Relaxed structures: amorphous SiO2/HfO2 with an oxide layer of 75% Nb and 25% P

Each slab has the added oxide between SiO2 below and HfO2 above. Learned potentials melted, quenched and relaxed it. DFT then relaxed only its middle, for up to 12 steps.

A slab (Hf24Nb6O116P2Si24), relaxed in r2SCAN:
172
Lattice="10.5 0 0 0 10.5 0 0 0 30" pbc="T T F"
O 8.124 0.929 5.268
O 7.974 6.078 5.412
O 0.269 1.223 5.54
O 9.106 3.44 5.469
O 7.489 8.835 5.485
O 5.513 0.102 5.581
Si 9.298 1.867 5.906
Si 7.098 10.354 5.93
O 2.879 0.58 6.08
O 4.642 2.486 6.173
Si 8.251 4.642 6.191
O 5.643 7.14 6.205
Si 7.268 7.373 6.166
O 1.047 9.253 6.345
O 6.774 4.021 6.39
O 4.247 4.987 6.427
Si 1.318 0.357 6.461
Si 4.408 0.924 6.465
O 2.831 7.26 6.524
Si 4.265 6.544 6.848
Si 5.257 3.793 6.859
Si 1.547 7.996 7.251
O 7.22 0.104 7.542
O 9.171 1.807 7.526
O 0.276 7.023 7.534
O 9.016 5.047 7.58
O 8.074 7.434 7.599
O 1.049 0.831 7.998
O 4.71 0.629 8.055
Si 9.333 6.546 8.154
O 5.75 8.758 8.358
O 5.366 3.629 8.472
O 4.401 6.579 8.47
Si 6.03 10.327 8.595
Si 10.263 1.562 8.679
O 2.059 8.61 8.659
O 2.837 3.448 9.032
O 0.244 2.95 9.342
Si 5.108 7.681 9.393
O 1.254 5.381 9.614
Si 4.319 3.572 9.685
O 9.535 6.685 9.762
O 9.707 0.6 9.864
Si 1.491 3.805 9.872
O 6.335 0.075 10.143
Si 2.421 8.695 10.205
O 6.288 7.114 10.331
O 3.984 8.298 10.399
Si 0.438 6.42 10.548
O 4.567 2.285 10.62
O 4.387 4.871 10.669
O 2.237 10.179 10.802
O 1.385 7.675 10.905
Si 9.591 0.178 11.427
O 1.61 3.622 11.509
Si 6.622 0.003 11.741
O 9.584 9.06 11.672
O 8.109 0.638 11.925
Si 6.471 7.287 11.928
O 0.215 5.721 12.001
Si 4.458 2.071 12.224
Si 1.948 0.285 12.285
O 0.381 0.764 12.26
Si 4.356 5.064 12.287
O 6.467 8.928 12.253
O 7.959 6.815 12.369
O 5.584 0.946 12.555
O 3.001 1.465 12.623
O 5.367 6.302 12.647
Si 1.396 4.785 12.661
O 2.861 5.515 12.778
O 4.675 3.561 12.894
Nb 9.118 8.066 13.26
O 2.231 9.568 13.338
O 0.243 7.6 13.981
O 8.772 9.747 14.075
O 0.921 4.417 14.169
O 7.946 7.64 14.882
Nb 1.743 8.577 14.895
O 6.306 10.469 15.439
O 0.837 9.732 15.709
Nb 8 9.618 15.809
Nb 0.95 4.869 16.05
O 1.778 6.584 15.967
O 3.409 8.816 16.128
O 8.805 0.86 16.179
O 3.87 1.155 16.32
O 6.773 5.408 16.257
O 9.659 5.737 16.373
O 4.447 6.25 16.394
O 2.259 3.799 16.625
Nb 8.179 6.761 16.616
Nb 4.773 10.235 16.559
O 9.853 3.121 16.801
O 9.319 8.513 16.826
O 6.718 8.448 16.906
P 5.419 5.289 17.016
P 8.731 2.111 17.069
O 7.301 2.621 17.149
O 4.93 3.846 17.21
Hf 3.092 7.335 17.648
O 5.311 10.376 18.399
O 9.082 1.636 18.506
O 0.937 4.764 18.535
O 5.848 5.582 18.496
O 8.121 7.04 18.516
Hf 2.939 3.646 18.635
O 1.328 7.476 18.569
O 0.859 10.081 18.609
O 3.301 5.657 18.674
O 4.58 7.914 18.843
Hf 6.406 3.438 18.944
Hf 10.093 8.617 18.872
O 8.245 9.689 18.884
O 8.318 4.287 18.999
Hf 6.536 8.542 19.044
O 1.557 2.296 19.168
Hf 10.172 3.327 19.249
O 4.475 2.527 19.384
O 6.793 1.845 20.099
Hf 1.185 0.598 20.228
Hf 1.365 6.081 20.238
Hf 8.393 0.626 20.307
Hf 4.903 0.739 20.263
Hf 8.241 5.865 20.301
Hf 4.607 6.222 20.336
O 9.97 7.078 20.286
O 6.544 7.154 20.519
O 3.088 10.451 20.579
O 10.008 1.861 20.698
O 2.93 4.471 20.679
O 6.405 4.554 20.718
O 10.036 9.761 20.738
O 6.441 9.866 20.718
O 10.085 4.623 20.795
O 2.953 7.149 20.83
O 1.259 0.477 22.393
O 4.759 0.484 22.389
O 8.259 0.484 22.391
O 1.263 5.727 22.396
O 4.76 5.736 22.394
O 8.258 5.737 22.397
O 1.261 3.201 22.587
O 4.76 3.209 22.59
O 8.263 3.211 22.584
O 1.26 8.451 22.578
O 4.761 8.458 22.591
O 8.259 8.458 22.59
Hf 3.01 4.323 22.879
Hf 6.511 4.327 22.875
Hf 10.013 4.325 22.878
Hf 3.008 9.572 22.871
Hf 6.509 9.575 22.877
Hf 10.01 9.574 22.872
Hf 1.259 1.734 23.978
Hf 4.759 1.736 23.975
Hf 8.26 1.74 23.974
Hf 1.26 6.989 23.976
Hf 4.759 6.987 23.98
Hf 8.259 6.99 23.981
O 3.008 0.442 24.343
O 6.507 0.446 24.346
O 10.008 0.444 24.345
O 6.508 5.696 24.349
O 10.01 5.696 24.349
O 3.008 2.883 24.407
O 6.512 2.887 24.399
O 10.01 2.886 24.404
O 3.012 5.694 24.351
O 3.005 8.136 24.402
O 6.51 8.138 24.408
O 10.013 8.138 24.401

A slab (Hf24Nb6O116P2Si24), relaxed in r2SCAN:
172
Lattice="10.5 0 0 0 10.5 0 0 0 30" pbc="T T F"
O 7.371 4.934 5.315
O 4.651 5.591 5.287
O 2.756 3.813 5.523
O 6.246 7.569 5.501
O 1.428 1.684 5.562
O 9.384 2.866 5.556
O 9.777 0.232 5.826
Si 6.162 5.963 5.804
O 4.251 1.66 5.989
Si 10.389 1.69 6.13
Si 8.045 3.649 6.143
Si 3.29 5.213 6.105
O 2.093 6.323 6.117
O 6.211 10.37 6.127
Si 2.782 2.344 6.211
O 6.855 2.518 6.166
O 8.3 8.687 6.275
Si 6.706 8.83 6.447
O 0.492 8.458 6.465
Si 5.757 1.38 6.602
Si 9.676 9.382 6.71
Si 1.117 7.121 7.156
O 6.214 5.723 7.409
O 8.59 4.231 7.583
O 3.717 4.89 7.635
O 10.267 6.33 7.642
O 10.495 1.789 7.762
O 2.528 2.356 7.829
O 6.161 8.542 7.944
O 5.701 1.542 8.214
O 9.468 9.701 8.281
O 0.676 4.146 8.447
Si 9.78 4.975 8.408
Si 5.046 5.304 8.441
O 2.06 7.514 8.427
Si 1.121 2.605 8.603
O 5.69 4.049 9.222
Si 6.325 7.53 9.173
O 4.978 6.637 9.377
Si 5.54 2.465 9.525
O 9.317 5.023 9.938
Si 9.55 9.633 9.896
O 7.589 7.425 9.995
Si 1.37 7.606 9.986
O 10.384 8.248 10.019
O 1.41 2.132 10.099
O 4.061 2.355 10.079
O 8.053 10.122 10.351
O 6.608 1.91 10.589
O 1.031 6.186 10.711
O 10.462 0.051 10.935
Si 2.802 1.928 10.935
O 2.409 8.407 10.895
O 3.031 0.395 11.315
Si 7.451 0.769 11.349
Si 10.162 5.455 11.255
O 4.775 8.861 11.791
Si 3.228 9.391 11.867
O 8.672 1.529 12.088
O 2.691 2.997 12.145
O 9.03 6.219 12.108
O 0.251 4.25 12.16
Si 10.066 0.755 12.351
O 6.601 0.031 12.493
Si 1.287 3.27 12.914
O 7.021 7.913 12.899
Si 5.94 9.12 12.914
O 0.617 1.797 12.963
Si 8.019 6.694 13.253
O 2.789 9.444 13.411
O 9.891 10.152 13.552
O 7.171 5.502 13.982
O 9.15 7.219 14.314
O 1.688 3.826 14.369
O 5.234 9.328 14.355
Nb 3.541 9.672 15.205
O 1.633 0.057 15.332
O 4.188 5.081 15.287
Nb 10.338 10.224 15.398
Nb 6.073 5.479 15.586
O 3.155 7.981 15.713
O 0.445 8.149 15.726
P 9.468 7.612 15.759
O 9.643 1.335 15.948
O 6.007 7.136 15.921
O 4.499 0.851 16.022
Nb 2.454 4.585 15.966
O 8.757 8.936 16.048
O 9.324 6.387 16.616
O 6.295 2.494 16.694
O 1.58 6.047 16.667
O 0.674 3.702 16.86
P 5.573 1.263 17.043
O 6.94 4.954 17.242
O 3.075 9.777 17.337
O 6.453 0.031 17.425
Hf 1.878 8.105 17.363
O 3.228 3.962 17.504
Hf 10.429 2.048 17.629
O 0.335 10.116 17.674
Hf 10.419 5.285 18.091
O 4.837 1.432 18.559
O 9.429 3.45 18.66
O 2.913 7.088 18.727
O 0.367 7.293 18.667
O 1.54 1.664 18.944
O 5.394 6.405 18.949
O 8.902 0.971 19.001
Hf 3.261 0.101 19.122
O 5.221 3.956 19.089
Nb 6.835 5.086 19.114
O 8.616 5.897 19.11
O 8.707 9.001 19.08
Hf 3.526 5.129 19.158
Hf 7.013 10.167 19.337
O 1.496 4.82 19.425
Nb 10.335 10.006 19.533
O 4.866 9.418 19.645
O 1.839 9.295 19.723
O 7.147 3.569 20.407
Hf 1.495 7.289 20.432
Hf 5.158 2.495 20.465
Hf 8.849 2.471 20.5
Hf 8.735 7.417 20.502
Hf 5.238 7.635 20.539
Hf 1.635 2.857 20.634
O 3.469 3.73 20.74
O 6.988 8.663 20.716
O 6.82 1.044 20.81
O 3.483 1.165 20.9
O 6.872 6.21 20.948
O 10.34 8.697 20.928
O 10.425 0.897 20.955
O 3.445 6.469 21
O 10.373 3.502 21.104
O 10.383 6.237 21.061
O 1.666 2.17 22.629
O 5.161 2.168 22.623
O 8.67 2.171 22.621
O 1.667 7.418 22.626
O 5.164 7.419 22.625
O 8.668 7.422 22.623
O 1.665 4.896 22.819
O 5.162 4.898 22.814
O 8.664 4.9 22.816
O 1.667 10.145 22.817
O 5.163 10.147 22.821
O 8.666 10.151 22.817
Hf 3.414 0.766 23.114
Hf 6.915 0.765 23.108
Hf 10.418 0.767 23.11
Hf 3.413 6.017 23.11
Hf 6.913 6.017 23.109
Hf 10.414 6.016 23.109
Hf 1.664 3.432 24.211
Hf 5.162 3.431 24.204
Hf 8.664 3.43 24.204
Hf 1.665 8.681 24.209
Hf 5.164 8.68 24.209
Hf 8.666 8.683 24.205
O 3.416 2.143 24.583
O 6.915 2.141 24.574
O 10.415 2.142 24.581
O 3.414 4.584 24.637
O 6.911 4.581 24.63
O 10.412 4.583 24.634
O 3.414 7.392 24.581
O 6.916 7.392 24.577
O 10.415 7.393 24.577
O 3.413 9.833 24.641
O 6.915 9.833 24.634
O 10.415 9.835 24.635

A slab (Hf24Nb6O116P2Si24), relaxed in r2SCAN:
172
Lattice="10.5 0 0 0 10.5 0 0 0 30" pbc="T T F"
O 0.847 8.879 5.148
O 0.932 1.259 5.364
O 0.265 6.257 5.475
O 2.784 7.264 5.49
Si 1.23 7.497 5.918
Si 0.783 10.255 5.999
O 1.045 3.868 6.069
O 8.918 4.305 6.137
O 5.348 8.243 6.1
O 4.71 5.647 6.228
Si 4.135 7.156 6.347
Si 10.377 4.962 6.382
Si 1.398 2.364 6.493
O 9.794 10.191 6.596
O 8.168 1.87 6.719
O 2.973 2.084 6.794
O 4.761 0.127 6.885
O 6.418 3.913 6.915
O 2.071 10.156 7.018
Si 7.937 3.423 7.092
O 7.31 9.97 7.1
Si 5.804 9.42 7.169
Si 8.584 0.428 7.343
Si 3.33 0.616 7.424
Si 5.347 4.935 7.544
O 1.03 7.616 7.548
O 0.608 2.029 7.874
O 10.328 5.417 7.944
O 3.703 7.353 7.906
O 4.253 4.157 8.453
O 5.888 6.121 8.566
O 8.192 3.64 8.666
Si 0.256 6.779 8.713
O 5.713 8.797 8.672
O 9.165 0.664 8.864
O 3.46 0.611 9.031
Si 4.938 7.411 8.963
Si 10.463 1.528 9.268
O 9.476 7.647 9.263
O 1.259 6.395 9.934
Si 4.091 3.683 10.022
O 1.072 0.701 10.078
O 2.721 2.815 10.214
Si 8.661 3.596 10.204
Si 2.61 1.18 10.278
O 9.988 2.69 10.268
O 5.263 2.622 10.451
O 4.48 7.481 10.465
O 9.084 5.057 10.716
Si 9.343 8.317 10.736
O 8.353 9.578 10.846
O 4.11 4.952 11.036
O 7.588 3.132 11.312
O 0.397 8.373 11.262
Si 1.234 6.954 11.47
O 3.092 0.566 11.682
Si 4.195 6.454 11.674
Si 6.218 2.392 11.752
O 8.574 7.294 11.796
O 6.683 0.842 12.029
Si 9.228 5.809 12.118
O 2.692 6.912 12.144
Si 7.728 10.134 12.259
O 0.297 6.005 12.418
O 5.432 6.667 12.688
O 9.151 0.161 12.947
O 5.436 3.021 13.031
Si 2.687 0.425 13.246
O 7.061 8.963 13.152
O 8.236 5.481 13.334
O 1.03 0.723 13.383
Nb 7.1 7.06 13.679
O 0.313 8.827 13.793
O 2.921 9.47 13.85
P 10.365 10.284 13.847
O 3.563 1.497 14.043
Si 4.677 2.603 14.443
O 6.16 5.784 14.941
O 0.45 3.781 15.03
O 2.896 7.029 15.2
Nb 1.933 8.431 15.202
O 9.944 0.044 15.271
O 5.912 2.018 15.316
O 3.778 3.711 15.282
O 7.953 7.536 15.299
O 8.69 2.679 15.703
P 9.794 3.707 16.012
O 9.071 5.083 16.17
O 1.835 1.801 16.344
Nb 2.169 3.84 16.413
Nb 7.167 5.591 16.445
O 0.309 7.87 16.365
O 7.541 10.403 16.612
Nb 7.218 1.699 16.725
Hf 9.207 9.11 16.691
O 2.395 9.581 16.656
O 1.533 5.507 16.901
O 0.018 3.341 17.327
O 6.63 4.015 17.302
Nb 1.603 0.545 17.628
O 6.528 6.828 17.618
O 10.384 10.299 17.732
O 5.591 1.584 17.884
O 2.674 3.552 18.178
Hf 0.484 6.795 18.204
O 8.219 1.952 18.361
O 9.163 8.015 18.441
O 3.238 0.63 18.809
O 9.657 5.261 18.892
O 4.253 8.646 18.951
O 4.842 5.176 19.142
O 0.952 1.69 19.218
Hf 5.695 3.264 19.158
O 1.486 8.136 19.194
Hf 5.271 10.474 19.201
Hf 0.604 3.719 19.307
Hf 5.535 7.146 19.337
O 1.593 5.551 19.542
O 6.704 9.053 19.507
O 6.41 1.328 20.222
O 7.201 3.76 20.245
Hf 8.483 8.511 20.332
Hf 8.326 1.707 20.352
Hf 3.23 4.939 20.442
Hf 8.508 5.259 20.514
O 7.136 6.746 20.479
Hf 2.817 8.774 20.475
Hf 2.531 1.464 20.584
O 4.362 3.167 20.741
O 9.647 3.373 20.838
O 9.116 10.382 20.768
O 1.866 3.408 20.881
O 4.043 6.896 20.906
O 9.66 6.938 20.997
O 1.662 10.283 21.037
O 4.279 10.387 20.959
O 3.154 1.618 22.588
O 8.401 1.616 22.584
O 3.149 5.109 22.59
O 8.398 5.109 22.592
O 3.152 8.608 22.591
O 8.4 8.606 22.59
O 0.426 1.612 22.785
O 5.678 1.611 22.78
O 0.424 5.111 22.793
O 5.675 5.11 22.787
O 0.426 8.609 22.788
O 5.676 8.61 22.785
Hf 4.561 3.36 23.073
Hf 9.811 3.36 23.077
Hf 4.561 6.858 23.074
Hf 9.811 6.86 23.08
Hf 4.564 10.361 23.074
Hf 9.815 10.361 23.072
Hf 1.899 1.611 24.172
Hf 7.148 1.611 24.169
Hf 1.897 5.109 24.177
Hf 7.146 5.109 24.175
Hf 1.897 8.609 24.175
Hf 7.146 8.609 24.173
O 3.189 3.36 24.546
O 8.44 3.359 24.549
O 3.189 6.859 24.545
O 3.192 10.363 24.544
O 8.44 10.363 24.539
O 0.749 3.359 24.604
O 5.999 3.359 24.598
O 0.749 6.862 24.608
O 5.998 6.861 24.601
O 8.439 6.86 24.55
O 0.751 10.361 24.598
O 6.001 10.362 24.598
